Relaxed crystal structures

La6FeSn2 (P-62m), relaxed in r2SCAN:
{"group": "P-62m", "cell": {"a": 8.332, "c": 4.758}, "sites": [["Fe", "1a", 0, 0, 0], ["Sn", "2d", "1/3", "2/3", 0.5], ["La", "3f", 0.4219, 0, 0], ["La", "3g", 0.7815, 0, 0.5]]}

FeTa2S6 (P-31m), relaxed in r2SCAN:
{"group": "P-31m", "cell": {"a": 5.983, "c": 6.025}, "sites": [["Fe", "1a", 0, 0, 0], ["Ta", "2c", "1/3", "2/3", 0], ["S", "6k", 0.3376, 0, 0.2387]]}
